Relaxed surfaces of NaN3Ti2 (P-3m1)

Miller indices refer to the conventional cell with roughly a = 3.0 Å, c = 7.8 Å. A slab's termination, or an adsorbate's site, needn't be the most stable one. Unless it was free, the lattice is the bulk crystal's, which may come from another functional.

A (0001) slab (12 N, 4 Na and 8 Ti atoms), relaxed in r2SCAN:
24
Lattice="3.0241 0 0 0 5.2379 0 0 0 30.8715" pbc="T T F"
Na 0 0.02 7.638
N 0 1.726 9.197
N 1.512 4.375 9.155
Ti 1.512 0.884 10.132
Ti 0 3.462 10.056
N 1.512 2.62 11.415
N 0 5.234 11.438
Ti 1.512 4.366 12.736
Ti 0 1.747 12.755
N 1.512 0.874 13.685
N 0 3.489 13.682
Na 1.512 2.622 15.437
Na 0 5.235 15.434
N 0 1.744 17.186
N 1.512 4.367 17.189
Ti 1.512 0.872 18.116
Ti 0 3.491 18.136
N 1.512 2.623 19.434
N 0 5.236 19.456
Ti 0 1.735 20.74
Ti 1.512 4.395 20.815
N 1.512 0.893 21.674
N 0 3.482 21.717
Na 1.512 2.599 23.233

A (0001) slab (6 N, 2 Na and 4 Ti atoms), relaxed in r2SCAN with the first 5 atoms held:
12
Lattice="3.0241 0 0 -1.512 2.6189 0 0 0 29.1188" pbc="T T F"
N 1.512 0.873 11.93
Na 0 0 13.683
N 0 1.746 15.436
Ti 1.512 0.873 16.372
N 0 0 17.696
N 0 1.746 7.503
Ti 1.512 0.873 8.286
N 0 0 9.717
Ti 0 1.746 10.955
Ti 0 1.746 19
N 1.512 0.873 19.967
Na 0 0 21.651

A (01-12) slab (15 N, 5 Na and 10 Ti atoms), relaxed in r2SCAN:
30
Lattice="3.0241 0 0 0 9.5837 0 0 0 24.0464" pbc="T T F"
Na 0 9.582 7.329
N 1.512 2.014 7.407
Ti 0 3.127 7.686
N 1.512 4.837 7.707
Ti 0 6.235 7.879
N 1.512 7.597 7.855
N 0 3.326 9.655
Na 1.512 1.387 9.776
N 0 6.215 9.797
Ti 1.512 7.866 9.763
Ti 1.512 4.565 9.857
N 0 9.081 10.044
N 1.512 4.831 11.805
Na 0 2.863 12.023
Ti 0 6.096 12.038
N 1.512 7.655 12.023
Ti 0 9.213 12.009
N 1.512 0.894 12.242
N 0 6.228 14.003
Ti 1.512 1.16 14.19
N 0 9.094 14.249
Na 1.512 4.338 14.271
Ti 1.512 7.443 14.283
N 0 2.399 14.391
N 1.512 7.712 16.191
Ti 0 9.074 16.168
N 1.512 0.889 16.34
Ti 0 2.599 16.36
N 1.512 3.712 16.64
Na 0 5.727 16.718

A (01-13) slab (36 N, 12 Na and 24 Ti atoms), relaxed in r2SCAN:
72
Lattice="6.0482 0 0 -1.512 11.2313 0 0 0 26.0488" pbc="T T F"
Na 4.536 10.773 7.166
N -0.01 9.261 8.022
N 3.035 9.261 8.022
Ti 4.534 7.932 8.336
Ti 1.512 7.998 8.304
N 0.001 6.55 8.428
N 3.024 6.55 8.427
N 0.001 3.742 8.681
N 3.023 3.753 8.697
Ti 1.512 4.91 8.748
Ti 4.537 4.9 8.75
Na 1.539 1.877 9.123
Na 4.509 1.874 9.124
N 0 0.001 9.796
Ti 0.01 9.973 9.807
Ti 3.014 9.974 9.809
N 1.512 11.227 9.853
N 4.536 8.333 10.204
N 1.511 8.355 10.186
N 1.512 5.482 10.633
N 4.537 5.479 10.637
Ti 0 6.741 10.587
Ti 3.025 6.741 10.589
Na 0.001 3.604 11.149
Na 3.024 3.61 11.158
Ti 0.002 0.502 11.74
Ti 3.022 0.496 11.754
N 1.51 1.781 11.76
N 4.539 1.781 11.763
N -0.004 10.207 12.062
N 3.028 10.206 12.055
N 0.002 7.394 12.433
N 3.022 7.393 12.432
Ti 1.511 8.684 12.405
Ti 4.537 8.684 12.398
Na 1.51 5.496 13.024
Na 4.538 5.497 13.025
Ti 4.537 2.308 13.644
N -0.002 3.598 13.616
N 3.026 3.599 13.617
Ti 1.512 2.308 13.65
N 0.004 0.785 13.987
N 3.02 0.787 13.993
N 1.509 9.211 14.286
N 4.539 9.211 14.289
Ti -0.002 10.49 14.309
Ti 3.026 10.496 14.295
Na -0.001 7.389 14.9
Na 3.025 7.383 14.89
N 1.511 5.513 15.411
N 4.537 5.51 15.416
Ti 0 4.252 15.461
Ti 3.023 4.251 15.46
N 1.513 2.66 15.844
N 4.537 2.637 15.863
Ti -0.01 1.019 16.242
Ti 3.034 1.018 16.24
N 3.025 10.996 16.196
N 0 10.992 16.253
Na 1.54 9.118 16.925
Na 4.509 9.116 16.925
Ti 1.511 6.092 17.299
Ti 4.536 6.082 17.301
N 3.025 7.239 17.351
N -0.001 7.25 17.367
N -0.001 4.443 17.62
N 3.024 4.443 17.622
Ti 4.536 2.995 17.745
Ti 1.514 3.06 17.713
N 0.01 1.731 18.027
N 3.013 1.732 18.027
Na 1.512 0.22 18.883

A (01-11) slab (30 N, 10 Na and 20 Ti atoms), relaxed in r2SCAN:
60
Lattice="6.0482 0 0 -1.512 8.4423 0 0 0 27.2687" pbc="T T F"
Na 0.001 0.86 6.449
N 1.49 2.208 7.559
N 4.559 2.207 7.559
Ti 0 3.145 8.246
Ti 3.025 3.087 8.194
N 1.512 4.707 8.747
N 4.537 4.706 8.747
Ti 0.002 5.985 9.313
Ti 3.022 5.971 9.306
Na 1.527 0.732 9.57
Na 4.521 0.73 9.569
N 1.513 7.277 9.648
N 4.536 7.289 9.625
N 0 2.695 10.175
N 3.024 2.685 10.157
Ti 1.518 3.807 10.715
Ti 4.53 3.809 10.714
N -0.002 5.439 11.142
N 3.025 5.428 11.135
Ti 1.511 7.042 11.558
Ti 4.537 7.05 11.555
N -0.001 8.154 12.118
N 3.025 8.153 12.118
Na 0 1.611 12.356
Na 3.024 1.608 12.356
N 1.512 3.563 12.671
N 4.536 3.562 12.672
Ti 0 4.729 13.209
Ti 3.024 4.729 13.214
N 1.513 6.251 13.639
N 4.535 6.254 13.63
Ti 0 7.776 14.059
Ti 3.024 7.776 14.055
N 0 0.499 14.597
N 3.024 0.5 14.596
Na 1.512 2.451 14.912
Na 4.536 2.454 14.913
N 0.001 4.351 15.151
N 3.023 4.352 15.151
Ti 1.511 5.454 15.714
Ti 4.537 5.463 15.711
N 0.002 7.066 16.127
N 3.023 7.076 16.134
Ti -0.006 0.255 16.554
Ti 3.03 0.253 16.554
N 1.512 1.368 17.093
N 4.536 1.377 17.112
N 1.512 5.215 17.643
N 4.536 5.227 17.62
Na -0.015 3.33 17.699
Na 3.039 3.333 17.7
Ti -0.002 6.519 17.956
Ti 3.027 6.534 17.963
N 1.511 7.798 18.522
N 4.536 7.797 18.522
Ti 1.512 0.917 19.023
Ti 4.536 0.976 19.075
N 0.022 1.854 19.71
N 3.001 1.855 19.71
Na 1.511 3.202 20.819
